Relaxed structures from a DFT study of N on O's site next to Ta on Hf's site in HfZrO4 (Pc); polar orthorhombic phase, Hf and Zr in alternate (001) planes, at a 4-fold site of O

They can include metastable forms, forms that only their symmetry keeps from distorting, and reference structures, such as a clean host or a free molecule. Many lattices were held, and may come from another functional. Learned potentials proposed many of the starting structures, and made any amorphous part.

A supercell with the defect (15 Hf, 1 N, 63 O, 1 Ta and 16 Zr atoms), relaxed in r2SCAN:
96
Lattice="10.5309 0 -0.0159 -0.0154 5.0511 10.1562 5.2654 -10.1022 -0.008" pbc="T T T"
Hf 5.44 -8.935 -0.004
Hf 8.074 -6.223 -0.007
Hf 13.339 -6.231 -0.008
Hf 5.443 -3.877 0.004
Hf 10.705 -3.877 -0.015
Hf 2.815 -1.17 0.001
O 11.95 -5.234 1.246
O 6.684 -0.192 1.235
O 9.312 0.186 1.25
O 6.69 -5.24 1.26
O 4.053 -4.859 1.253
O 9.324 -4.864 1.254
O 1.417 -0.189 1.258
O 4.053 0.2 1.263
O 5.947 -7.944 1.817
O 11.225 -7.922 1.772
O 8.585 -7.212 1.817
O 13.834 -7.203 1.824
O 5.955 -2.891 1.812
O 11.209 -2.891 1.804
O 3.302 -2.159 1.813
O 8.577 -2.169 1.797
Zr 5.093 -6.242 2.537
Zr 10.387 -6.237 2.511
Zr 7.737 -3.872 2.541
Zr 13.008 -3.857 2.521
Zr 10.367 -1.185 2.523
Zr 2.471 1.183 2.533
Zr 5.132 -1.161 2.553
Zr 7.711 1.151 2.552
O 6.484 -5.248 3.814
O 11.747 -5.248 3.805
O 3.853 -4.86 3.813
O 9.123 -4.918 3.814
O 1.231 -0.2 3.818
O 3.849 0.212 3.839
O 9.144 0.199 3.807
N 6.443 -0.129 3.856
O 9.786 -2.204 4.338
O 7.169 -7.911 4.359
O 12.402 -7.898 4.408
O 9.834 -7.348 4.365
O 15.061 -7.241 4.363
O 7.176 -2.874 4.369
O 12.43 -2.866 4.358
O 4.518 -2.209 4.364
Hf 8.051 -1.15 5.049
Ta 5.468 1.126 5.035
Hf 8.061 -6.238 5.078
Hf 13.336 -6.207 5.066
Hf 5.437 -3.879 5.065
Hf 10.694 -3.88 5.059
Hf 2.805 -1.18 5.071
Hf 10.706 1.169 5.061
O 6.688 -5.244 6.329
O 11.945 -5.233 6.325
O 9.321 -4.872 6.33
O 14.578 -4.851 6.321
O 11.966 -0.175 6.325
O 4.115 0.208 6.294
O 9.315 0.193 6.327
O 6.677 -0.17 6.354
O 5.932 2.146 6.821
O 5.938 -2.891 6.893
O 11.204 -2.879 6.871
O 8.564 -2.155 6.893
O 3.308 -2.135 6.904
O 0.672 2.166 6.9
O 3.307 2.889 6.9
O 8.567 2.904 6.898
Zr 10.372 -6.248 7.599
Zr 15.632 -6.229 7.598
Zr 7.736 -3.863 7.61
Zr 12.994 -3.857 7.598
Zr 5.109 -1.186 7.623
Zr 10.358 -1.181 7.606
Zr 2.463 1.191 7.628
Zr 7.737 1.194 7.612
O 6.481 -5.238 8.888
O 11.747 -5.236 8.869
O 9.118 -4.865 8.883
O 14.379 -4.853 8.876
O 6.482 -0.185 8.899
O 11.739 -0.186 8.884
O 3.843 0.183 8.881
O 9.108 0.195 8.889
O 7.163 -2.862 9.445
O 12.428 -2.858 9.419
O 9.792 -2.188 9.431
O 1.895 2.193 9.446
O 7.148 2.206 9.413
O 4.529 2.854 9.431
O 9.795 2.864 9.432
O 4.533 -2.186 9.456
Hf 10.691 -3.88 10.134
Hf 8.061 3.884 10.137

A supercell with the defect (15 Hf, 1 N, 63 O, 1 Ta and 16 Zr atoms), relaxed in HSE06:
96
Lattice="10.5309 0 -0.0159 -0.0154 5.0511 10.1562 5.2654 -10.1022 -0.008" pbc="T T T"
Hf 5.439 -8.929 0.006
Hf 10.705 -8.927 -0.012
Hf 8.073 -6.228 0.004
Hf 13.339 -6.236 0.001
Hf 5.443 -3.871 0.015
Hf 10.703 -3.873 -0.003
Hf 2.814 -1.175 0.011
Hf 8.076 -1.172 -0.008
O 6.697 -0.179 1.244
O 6.704 -5.227 1.267
O 11.964 -5.223 1.254
O 4.067 -4.872 1.259
O 9.338 -4.878 1.261
O 1.431 -0.176 1.265
O 4.065 0.188 1.27
O 9.326 0.172 1.256
O 5.96 -7.928 1.805
O 11.236 -7.908 1.764
O 8.598 -7.228 1.805
O 13.849 -7.219 1.809
O 5.969 -2.874 1.8
O 11.222 -2.874 1.792
O 3.316 -2.177 1.798
O 8.591 -2.186 1.784
Zr 5.09 -6.244 2.547
Zr 10.385 -6.241 2.522
Zr 13.004 -3.854 2.53
Zr 10.365 -1.188 2.533
Zr 2.468 1.185 2.543
Zr 7.734 -3.869 2.552
Zr 5.13 -1.161 2.563
Zr 7.709 1.154 2.562
O 6.467 -5.234 3.817
O 11.731 -5.236 3.809
O 3.836 -4.873 3.815
O 9.107 -4.934 3.817
O 1.217 -0.187 3.82
O 3.837 0.199 3.84
O 9.131 0.186 3.809
N 6.432 -0.118 3.863
O 7.163 -7.9 4.344
O 15.054 -7.251 4.347
O 12.421 -2.854 4.342
O 4.51 -2.219 4.347
O 9.777 -2.217 4.322
O 12.397 -7.889 4.39
O 9.832 -7.363 4.354
O 7.167 -2.863 4.354
Ta 5.47 1.127 5.04
Hf 8.059 -6.242 5.091
Hf 13.334 -6.213 5.076
Hf 5.435 -3.873 5.075
Hf 10.694 -3.875 5.07
Hf 2.806 -1.184 5.081
Hf 8.049 -1.152 5.057
Hf 10.706 1.174 5.07
O 6.701 -5.23 6.336
O 11.959 -5.22 6.332
O 9.335 -4.884 6.337
O 14.591 -4.863 6.328
O 11.981 -0.16 6.332
O 4.134 0.196 6.295
O 9.329 0.182 6.334
O 6.692 -0.156 6.361
O 5.943 2.161 6.807
O 5.951 -2.873 6.88
O 11.217 -2.861 6.858
O 3.321 -2.15 6.891
O 8.577 -2.171 6.881
O 0.684 2.186 6.886
O 3.318 2.875 6.891
O 8.579 2.888 6.885
Zr 10.369 -6.252 7.607
Zr 15.626 -6.23 7.607
Zr 7.733 -3.859 7.62
Zr 12.989 -3.852 7.608
Zr 5.107 -1.186 7.632
Zr 10.354 -1.183 7.615
Zr 2.458 1.197 7.641
Zr 7.734 1.198 7.623
O 6.464 -5.225 8.89
O 11.73 -5.223 8.873
O 9.102 -4.877 8.886
O 14.361 -4.866 8.878
O 6.465 -0.172 8.903
O 11.721 -0.172 8.886
O 3.825 0.169 8.88
O 9.091 0.182 8.892
O 7.155 -2.851 9.43
O 12.418 -2.846 9.405
O 4.525 -2.197 9.44
O 9.784 -2.199 9.417
O 1.885 2.204 9.432
O 7.138 2.218 9.397
O 4.52 2.843 9.416
O 9.785 2.852 9.416

A supercell with the defect (15 Hf, 1 N, 63 O, 1 Ta and 16 Zr atoms), relaxed in PBEsol:
96
Lattice="10.5309 0 -0.0159 -0.0154 5.0511 10.1562 5.2654 -10.1022 -0.008" pbc="T T T"
Hf 5.44 -8.934 -0.005
Hf 8.075 -6.223 -0.008
Hf 13.339 -6.232 -0.008
Hf 5.443 -3.878 0.002
Hf 10.705 -3.878 -0.016
Hf 2.815 -1.171 0.001
O 6.682 -0.192 1.242
O 6.688 -5.239 1.266
O 11.949 -5.233 1.254
O 4.052 -4.86 1.261
O 9.323 -4.865 1.261
O 1.417 -0.188 1.266
O 4.053 0.199 1.272
O 9.312 0.185 1.257
O 5.952 -7.94 1.814
O 11.228 -7.919 1.771
O 8.589 -7.215 1.814
O 13.838 -7.207 1.823
O 5.959 -2.886 1.808
O 11.214 -2.886 1.8
O 3.307 -2.163 1.811
O 8.582 -2.174 1.793
Zr 5.089 -6.24 2.536
Zr 10.384 -6.236 2.512
Zr 7.734 -3.873 2.54
Zr 13.004 -3.858 2.52
Zr 10.366 -1.183 2.522
Zr 2.469 1.182 2.533
Zr 5.13 -1.16 2.551
Zr 7.707 1.147 2.551
O 6.482 -5.249 3.817
O 11.745 -5.248 3.809
O 3.851 -4.859 3.817
O 9.121 -4.916 3.817
O 1.23 -0.2 3.821
O 3.851 0.215 3.844
O 9.143 0.201 3.81
N 6.445 -0.133 3.858
O 9.787 -2.201 4.331
O 7.17 -7.914 4.354
O 12.4 -7.899 4.399
O 9.833 -7.344 4.36
O 15.061 -7.238 4.358
O 7.176 -2.876 4.362
O 12.43 -2.868 4.352
O 4.519 -2.205 4.358
Hf 8.052 -1.149 5.047
Ta 5.469 1.126 5.034
Hf 8.062 -6.238 5.078
Hf 13.337 -6.207 5.065
Hf 5.437 -3.879 5.064
Hf 10.694 -3.88 5.059
Hf 2.807 -1.18 5.071
Hf 10.707 1.169 5.06
O 6.687 -5.243 6.337
O 11.944 -5.233 6.332
O 9.321 -4.872 6.339
O 14.578 -4.852 6.329
O 11.963 -0.175 6.333
O 4.113 0.208 6.302
O 9.313 0.193 6.334
O 6.674 -0.169 6.358
O 5.936 2.15 6.816
O 5.942 -2.887 6.89
O 11.208 -2.875 6.868
O 8.568 -2.158 6.89
O 3.311 -2.139 6.902
O 0.677 2.17 6.896
O 3.311 2.885 6.898
O 8.571 2.899 6.894
Zr 10.369 -6.247 7.598
Zr 15.629 -6.227 7.596
Zr 7.733 -3.864 7.609
Zr 12.991 -3.858 7.597
Zr 5.105 -1.184 7.621
Zr 10.355 -1.18 7.604
Zr 2.461 1.189 7.627
Zr 7.734 1.192 7.61
O 6.479 -5.24 8.892
O 11.744 -5.236 8.873
O 9.115 -4.864 8.887
O 14.376 -4.853 8.879
O 6.48 -0.186 8.901
O 11.738 -0.188 8.887
O 3.84 0.183 8.885
O 9.106 0.195 8.892
O 7.164 -2.865 9.44
O 12.428 -2.861 9.415
O 4.533 -2.184 9.45
O 9.793 -2.186 9.425
O 1.896 2.19 9.44
O 7.148 2.203 9.405
O 4.529 2.856 9.426
O 9.795 2.866 9.426
Hf 10.691 -3.88 10.133
Hf 8.062 3.883 10.136

A supercell with the defect (15 Hf, 1 N, 63 O, 1 Ta and 16 Zr atoms), relaxed in RPBE:
96
Lattice="10.5309 0 -0.0159 -0.0154 5.0511 10.1562 5.2654 -10.1022 -0.008" pbc="T T T"
Hf 13.338 -6.231 -0.017
Hf 5.443 -3.881 -0.007
O 11.934 -5.246 1.242
O 9.307 -4.851 1.25
O 6.669 -0.207 1.231
O 9.296 0.2 1.246
O 6.673 -5.255 1.255
O 4.037 -4.847 1.251
O 1.401 -0.203 1.254
O 4.039 0.212 1.261
O 5.936 -7.957 1.837
O 11.215 -7.933 1.788
O 8.573 -7.201 1.835
O 13.823 -7.192 1.847
O 5.943 -2.903 1.831
O 11.198 -2.903 1.823
O 8.566 -2.158 1.816
O 3.292 -2.145 1.837
Zr 5.089 -6.239 2.525
Zr 10.383 -6.234 2.499
Zr 7.733 -3.877 2.528
Zr 13.004 -3.86 2.509
Zr 5.133 -1.156 2.543
Zr 10.364 -1.181 2.511
Zr 7.707 1.144 2.54
Zr 2.467 1.178 2.521
O 6.497 -5.266 3.804
O 11.758 -5.266 3.795
O 9.135 -4.901 3.805
O 3.866 -4.843 3.803
O 1.244 -0.217 3.807
N 6.456 -0.143 3.844
O 3.865 0.23 3.831
O 9.155 0.217 3.796
O 9.849 -7.327 4.378
O 15.079 -7.219 4.379
O 7.196 -2.896 4.382
O 12.45 -2.89 4.375
O 4.539 -2.185 4.382
O 9.806 -2.18 4.352
O 1.923 2.167 4.381
O 7.153 2.182 4.431
Hf 10.693 -3.881 5.048
Hf 8.05 -1.148 5.036
Ta 5.47 1.122 5.025
Hf 8.064 -6.238 5.066
Hf 13.337 -6.204 5.055
Hf 5.438 -3.882 5.055
Hf 2.806 -1.18 5.062
Hf 10.707 1.167 5.051
O 6.672 -5.258 6.325
O 11.928 -5.247 6.321
O 9.305 -4.859 6.327
O 14.561 -4.838 6.317
O 6.657 -0.185 6.347
O 11.946 -0.191 6.322
O 4.093 0.222 6.294
O 9.296 0.207 6.323
O 5.921 2.135 6.84
O 5.926 -2.904 6.914
O 11.191 -2.892 6.89
O 3.294 -2.124 6.925
O 8.551 -2.143 6.912
O 0.661 2.153 6.921
O 3.295 2.899 6.919
O 8.556 2.916 6.918
Zr 10.367 -6.244 7.587
Zr 15.628 -6.224 7.585
Zr 7.732 -3.868 7.598
Zr 12.988 -3.862 7.585
Zr 5.102 -1.183 7.612
Zr 10.353 -1.176 7.592
Zr 2.461 1.183 7.615
Zr 7.732 1.19 7.599
O 6.493 -5.256 8.878
O 11.758 -5.253 8.859
O 9.128 -4.85 8.873
O 14.39 -4.838 8.864
O 6.493 -0.202 8.887
O 11.752 -0.205 8.873
O 3.854 0.198 8.873
O 9.12 0.211 8.878
O 12.448 -2.883 9.434
O 9.812 -2.166 9.445
O 7.169 2.18 9.428
O 4.549 2.875 9.445
O 9.816 2.887 9.448
O 7.184 -2.887 9.46
O 4.553 -2.164 9.472
O 1.917 2.168 9.461
Hf 5.425 -3.886 10.141
Hf 10.691 -3.882 10.123
Hf 8.059 -1.171 10.138
Hf 10.691 1.171 10.13
Hf 2.801 3.88 10.148
Hf 8.063 3.884 10.126
